Relaxed structures: Pm-3m CuAu3(100) on Fm-3m TiC(100)

5 cells of CuAu3(100) on 8 of TiC(100), with [02-1] along [001]; the film is strained by −3.2% and −3.2% in the plane and +4.8% along its normal. The learned potential PET-MAD placed the film on the substrate, for up to three pairs of terminations. DFT then relaxed up to 6 Å on each side of the interface, with the rest of the substrate held and the rest of the film rigid, and the same atoms of each slab alone.

The interface (45 Au, 48 C, 15 Cu and 48 Ti atoms), relaxed in r2SCAN+rVV10:
156
Lattice="6.1178 6.1178 0 -6.1178 6.1178 0 0 0 38.4" pbc="T T F"
C -0.001 0 7.343
C -3.06 3.059 7.343
C -0.001 3.059 7.343
C 3.058 3.059 7.343
C -3.06 6.118 7.343
C -0.001 6.118 7.343
C 3.058 6.118 7.343
C -0.001 9.177 7.343
Ti -1.531 1.53 7.444
Ti 1.528 1.53 7.444
Ti -4.59 4.589 7.444
Ti -1.531 4.589 7.444
Ti 1.528 4.589 7.444
Ti 4.587 4.589 7.444
Ti -1.531 7.648 7.444
Ti 1.528 7.648 7.444
Ti -0.001 0.002 9.533
C 1.528 1.529 9.517
Ti -3.06 3.061 9.533
Ti -0.001 3.061 9.533
Ti 3.058 3.061 9.533
C -1.531 4.588 9.517
C 1.528 4.588 9.517
C 4.587 4.588 9.517
Ti -3.06 6.12 9.533
Ti -0.001 6.12 9.533
Ti 3.058 6.12 9.533
C -1.531 7.647 9.517
C 1.528 7.647 9.517
C 4.587 7.647 9.517
Ti -0.001 9.178 9.533
C 1.528 10.706 9.517
C 0 -0.001 11.67
Ti -1.53 1.532 11.678
Ti 1.528 1.532 11.678
C -3.059 3.058 11.67
C 0 3.058 11.67
C 3.059 3.058 11.67
Ti -4.589 4.591 11.678
Ti -1.53 4.591 11.678
Ti 1.528 4.591 11.678
Ti 4.587 4.591 11.678
C -3.059 6.117 11.67
C 0 6.117 11.67
C 3.058 6.117 11.67
Ti -1.53 7.65 11.678
Ti 1.528 7.649 11.678
C 0 9.176 11.67
Ti -0.001 0 13.827
C -1.531 1.53 13.844
C 1.529 1.532 13.842
Ti -3.06 3.059 13.826
Ti -0.001 3.059 13.823
Ti 3.058 3.059 13.829
C -4.589 4.589 13.844
C -1.53 4.589 13.844
C 1.53 4.589 13.842
C 4.587 4.588 13.842
Ti -3.059 6.119 13.823
Ti -0.001 6.118 13.826
Ti 3.058 6.118 13.823
C -1.532 7.648 13.842
C 1.528 7.649 13.844
Ti -0.001 9.178 13.823
C -0.001 0.001 15.991
Ti 1.528 1.531 15.962
C -3.06 3.06 16.012
C -0.006 3.059 16.009
C 3.058 3.06 16.008
Ti -4.587 4.587 15.966
Ti -1.532 4.586 15.966
Ti 1.529 4.589 15.962
Ti 4.587 4.589 15.962
C -3.06 6.114 16.009
C -0.001 6.119 15.991
C 3.058 6.123 16.009
Ti -1.531 7.648 15.962
Ti 4.584 7.65 15.966
Ti 1.53 7.651 15.966
C 0.004 9.178 16.009
Ti -0.002 0.001 18.043
Ti -0.002 6.118 18.043
C 1.529 1.538 18.128
Ti -3.06 3.06 18.097
Ti -0.007 3.059 18.065
Ti 3.058 3.059 18.083
C 1.536 4.588 18.128
Ti -3.06 6.113 18.065
Ti 3.057 6.124 18.066
C -1.539 7.649 18.128
Ti 0.005 9.178 18.066
C -1.532 10.699 18.128
C -1.526 1.527 18.191
C -1.527 4.594 18.191
C 1.525 7.643 18.191
C 1.523 10.71 18.191
Cu -1.29 1.348 20.15
Au 1.342 4.709 20.237
Cu -1.35 4.833 20.15
Au 4.71 4.771 20.238
Cu 1.343 7.403 20.15
Au -4.713 7.472 20.237
Au -1.352 7.528 20.237
Cu 1.285 10.896 20.15
Au 3.053 9.179 20.798
Cu 3.056 3.063 21.12
Au -0.003 0.005 22.213
Au -0.003 6.122 22.212
Au -1.22 2.35 22.705
Au -2.348 4.906 22.706
Au 2.34 7.34 22.709
Au 1.214 9.897 22.709
Au 1.151 3.667 22.789
Au 3.659 4.97 22.786
Au -3.665 7.276 22.787
Au -1.155 8.578 22.786
Au 0.577 1.758 24.783
Au -3.061 3.065 24.803
Cu 3.055 3.064 24.823
Cu -0.624 4.25 24.787
Cu -4.247 5.502 24.788
Au 1.751 5.542 24.784
Au -1.756 6.705 24.783
Cu 4.241 6.745 24.786
Cu 0.618 7.998 24.788
Au -0.586 10.488 24.784
Au -0.003 0.006 26.901
Au -1.226 2.453 26.901
Au 1.22 3.676 26.901
Au -2.451 4.9 26.901
Au 3.668 4.9 26.901
Au -0.003 6.124 26.901
Au -3.673 7.347 26.901
Au 2.444 7.347 26.901
Au -1.227 8.571 26.901
Au 1.221 9.794 26.901
Au 0.611 1.841 28.985
Au -3.06 3.065 28.985
Cu 3.056 3.066 29.02
Cu -0.615 4.289 29.02
Cu -4.285 5.513 29.02
Au 1.834 5.512 28.985
Au -1.836 6.736 28.985
Cu 4.28 6.736 29.02
Cu 0.609 7.96 29.02
Au -0.613 10.406 28.985
Au -0.001 0.002 31.078
Au -1.224 2.448 31.077
Au 1.223 3.672 31.078
Au -2.448 4.896 31.078
Au 3.67 4.895 31.077
Au -0.001 6.119 31.077
Au -3.672 7.343 31.077
Au 2.446 7.343 31.078
Au -1.224 8.566 31.078
Au 1.223 9.79 31.077

The strained slab of Pm-3m CuAu3(100) alone (45 Au and 15 Cu atoms), relaxed in r2SCAN+rVV10:
60
Lattice="6.1178 6.1178 0 -6.1178 6.1178 0 0 0 24" pbc="T T F"
Au 0.61 1.839 6.751
Au -3.063 3.065 6.751
Au 1.829 5.513 6.751
Au -1.836 6.735 6.751
Au -0.614 10.407 6.751
Cu 3.057 3.065 6.941
Cu -0.615 4.287 6.941
Cu -4.283 5.512 6.941
Cu 4.278 6.736 6.941
Cu 0.609 7.961 6.941
Au -0.003 0.006 8.885
Au -1.227 2.453 8.883
Au 1.22 3.676 8.883
Au -2.45 4.9 8.884
Au 3.667 4.9 8.882
Au -0.003 6.124 8.886
Au -3.673 7.347 8.884
Au 2.444 7.347 8.884
Au -1.227 8.571 8.884
Au 1.221 9.795 8.885
Au 0.609 1.842 10.994
Au -3.061 3.065 10.995
Cu 3.056 3.066 10.964
Cu -0.615 4.29 10.966
Cu -4.286 5.512 10.966
Au 1.833 5.512 10.994
Au -1.838 6.736 10.995
Cu 4.28 6.737 10.966
Cu 0.609 7.96 10.966
Au -0.616 10.407 10.994
Au -0.002 0.007 13.092
Au -1.225 2.454 13.092
Au 1.221 3.677 13.092
Au -2.45 4.901 13.092
Au 3.669 4.901 13.092
Au -0.002 6.124 13.092
Au -3.672 7.348 13.092
Au 2.445 7.348 13.092
Au -1.226 8.572 13.092
Au 1.222 9.795 13.092
Au 0.612 1.842 15.176
Au -3.059 3.066 15.176
Cu 3.057 3.066 15.211
Cu -0.614 4.29 15.211
Cu -4.284 5.514 15.211
Au 1.835 5.513 15.176
Au -1.835 6.736 15.176
Cu 4.281 6.737 15.211
Cu 0.61 7.961 15.211
Au -0.612 10.407 15.176
Au 0 0.002 17.269
Au -1.223 2.449 17.268
Au 1.224 3.673 17.269
Au -2.447 4.897 17.269
Au 3.671 4.896 17.268
Au 0 6.12 17.268
Au -3.671 7.343 17.268
Au 2.447 7.344 17.269
Au -1.223 8.567 17.269
Au 1.224 9.79 17.268

The interface (45 Au, 48 C, 15 Cu and 48 Ti atoms), relaxed in r2SCAN+rVV10:
156
Lattice="6.1178 6.1178 0 -6.1178 6.1178 0 0 0 38.4" pbc="T T F"
C -0.001 0 7.341
C -3.06 3.059 7.341
C -0.001 3.059 7.341
C 3.058 3.059 7.341
C -3.06 6.118 7.341
C -0.001 6.118 7.341
C 3.058 6.118 7.341
C -0.001 9.177 7.341
Ti -1.531 1.53 7.442
Ti 1.528 1.53 7.442
Ti -4.59 4.589 7.442
Ti -1.531 4.589 7.442
Ti 1.528 4.589 7.442
Ti 4.587 4.589 7.442
Ti -1.531 7.648 7.442
Ti 1.528 7.648 7.442
Ti -0.001 0.002 9.531
C 1.528 1.529 9.514
Ti -3.06 3.061 9.531
Ti -0.001 3.061 9.531
Ti 3.058 3.061 9.531
C -1.531 4.588 9.514
C 1.528 4.588 9.514
C 4.587 4.588 9.514
Ti -3.06 6.12 9.531
Ti -0.001 6.12 9.531
Ti 3.058 6.12 9.531
C -1.531 7.647 9.514
C 1.528 7.647 9.514
C 4.587 7.647 9.514
Ti -0.001 9.178 9.531
C 1.528 10.706 9.514
C 0 -0.001 11.668
Ti -1.53 1.532 11.676
Ti 1.528 1.532 11.676
C -3.059 3.058 11.668
C 0 3.058 11.668
C 3.059 3.058 11.668
Ti -4.589 4.591 11.676
Ti -1.53 4.591 11.676
Ti 1.528 4.591 11.676
Ti 4.587 4.591 11.676
C -3.059 6.117 11.668
C 0 6.117 11.668
C 3.058 6.117 11.668
Ti -1.53 7.65 11.676
Ti 1.528 7.649 11.676
C 0 9.176 11.668
Ti -0.001 0.001 13.823
C -1.529 1.532 13.843
C 1.53 1.529 13.844
Ti -3.06 3.06 13.823
Ti -0.001 3.06 13.818
Ti 3.058 3.06 13.821
C -1.531 4.591 13.843
C 1.527 4.588 13.844
C 4.586 4.591 13.844
Ti -3.06 6.119 13.818
Ti -0.001 6.119 13.823
Ti 3.058 6.119 13.818
C -1.529 7.65 13.844
C 1.529 7.647 13.843
Ti -0.001 9.178 13.818
C 1.527 10.706 13.843
C -0.001 0.001 16.015
Ti -1.526 1.537 15.959
C -3.06 3.06 16.002
C -0.001 3.06 15.992
C 3.058 3.06 16.004
Ti -1.536 4.594 15.959
Ti 1.522 4.582 15.959
Ti 4.58 4.595 15.959
C -3.059 6.119 15.992
C -0.001 6.119 16.015
C 3.058 6.119 15.992
Ti -4.582 7.642 15.959
Ti 1.535 7.644 15.96
Ti -1.524 7.655 15.959
C -0.001 9.178 15.992
Ti 1.524 10.701 15.96
Ti -0.002 3.055 18.039
Ti -3.055 6.118 18.039
Ti 3.054 6.12 18.04
Ti 0 9.182 18.039
Ti -0.001 0.001 18.094
Ti -3.059 3.06 18.085
Ti 3.058 3.06 18.076
Ti -0.001 6.118 18.094
C -1.508 1.551 18.182
C -1.551 4.612 18.182
C 1.502 4.564 18.19
C 4.563 4.616 18.19
C -4.564 7.622 18.189
C 1.549 7.626 18.182
C -1.504 7.673 18.189
C 1.506 10.686 18.182
Au -1.302 2.231 20.376
Au 1.251 3.841 20.371
Au -2.23 4.819 20.377
Au 3.836 4.865 20.372
Au -3.842 7.373 20.371
Au 2.227 7.421 20.376
Au -1.257 8.398 20.37
Au 1.299 10.01 20.375
Au -0.002 6.12 21.015
Au 6.114 6.119 21.017
Cu 3.057 3.061 22.429
Au -3.061 3.062 22.509
Au 0.621 2.147 22.585
Au 2.141 5.497 22.585
Au -2.146 6.744 22.585
Au -0.623 10.091 22.584
Cu -0.739 4.323 22.732
Cu -4.322 5.383 22.731
Cu 4.316 6.859 22.732
Cu 0.739 7.916 22.733
Au -0.002 0.003 24.645
Au -0.002 6.12 24.647
Au -1.217 2.468 24.761
Au 1.246 3.729 24.767
Au -2.468 4.905 24.761
Au 3.725 4.872 24.766
Au 2.464 7.336 24.762
Au -3.729 7.368 24.767
Au -1.25 8.511 24.767
Au 1.214 9.773 24.761
Au 0.611 1.837 26.844
Au -3.06 3.061 26.844
Au 1.834 5.508 26.844
Au -1.836 6.732 26.844
Au -0.613 10.402 26.844
Cu 3.055 3.062 26.863
Cu -0.616 4.286 26.863
Cu -4.286 5.509 26.863
Cu 4.279 6.733 26.863
Cu 0.608 7.957 26.863
Au 0.001 0 28.956
Au -1.222 2.447 28.955
Au 1.224 3.671 28.956
Au -2.446 4.895 28.956
Au 3.673 4.895 28.955
Au 0.002 6.118 28.955
Au -3.669 7.342 28.955
Au 2.448 7.342 28.956
Au -1.223 8.565 28.956
Au 1.226 9.789 28.955
Cu -0.609 4.284 30.905
Cu -4.28 5.508 30.905
Cu 4.285 6.731 30.905
Cu 0.615 7.955 30.905
Cu -3.056 9.178 30.905
Au 0.613 1.835 31.122
Au -3.057 3.059 31.122
Au 1.837 5.506 31.122
Au -1.834 6.73 31.122
Au -0.61 10.4 31.122

The strained slab of Pm-3m CuAu3(100) alone (45 Au and 15 Cu atoms), relaxed in r2SCAN+rVV10:
60
Lattice="6.1178 6.1178 0 -6.1178 6.1178 0 0 0 24" pbc="T T F"
Au -1.229 2.449 6.744
Au 1.218 3.672 6.744
Au -2.453 4.896 6.745
Au 3.665 4.896 6.743
Au -0.006 6.119 6.745
Au 6.112 6.119 6.744
Au -3.677 7.343 6.744
Au 2.441 7.343 6.744
Au -1.23 8.566 6.744
Au 1.217 9.79 6.744
Au 0.606 1.838 8.807
Cu 3.053 3.061 8.756
Cu -0.617 4.285 8.756
Cu -4.289 5.508 8.756
Au 1.83 5.508 8.807
Au -1.842 6.732 8.808
Cu 4.277 6.732 8.755
Cu 0.606 7.955 8.756
Au 3.053 9.179 8.808
Au -0.618 10.402 8.807
Au -1.228 2.45 10.892
Au 1.219 3.674 10.892
Au -2.452 4.898 10.892
Au 3.666 4.898 10.892
Au -0.004 6.121 10.892
Au 6.112 6.121 10.891
Au -3.676 7.345 10.892
Au 2.442 7.345 10.892
Au -1.228 8.568 10.892
Au 1.219 9.792 10.892
Au 0.609 1.84 12.993
Au -3.061 3.064 12.993
Cu 3.054 3.065 13.012
Cu -0.617 4.289 13.012
Cu -4.287 5.512 13.012
Au 1.833 5.511 12.993
Au -1.838 6.735 12.993
Cu 4.277 6.736 13.012
Cu 0.607 7.959 13.012
Au -0.614 10.405 12.993
Au 0 0.003 15.104
Au -1.223 2.45 15.103
Au 1.223 3.674 15.104
Au -2.447 4.897 15.104
Au 3.671 4.898 15.103
Au 0.001 6.121 15.103
Au -3.67 7.345 15.103
Au 2.447 7.345 15.104
Au -1.224 8.568 15.104
Au 1.224 9.792 15.103
Cu 3.061 3.063 17.054
Cu -0.61 4.287 17.054
Cu -4.281 5.511 17.054
Cu 4.284 6.734 17.054
Cu 0.613 7.958 17.054
Au 0.612 1.838 17.271
Au -3.059 3.062 17.271
Au 1.835 5.509 17.271
Au -1.835 6.732 17.271
Au -0.612 10.403 17.271
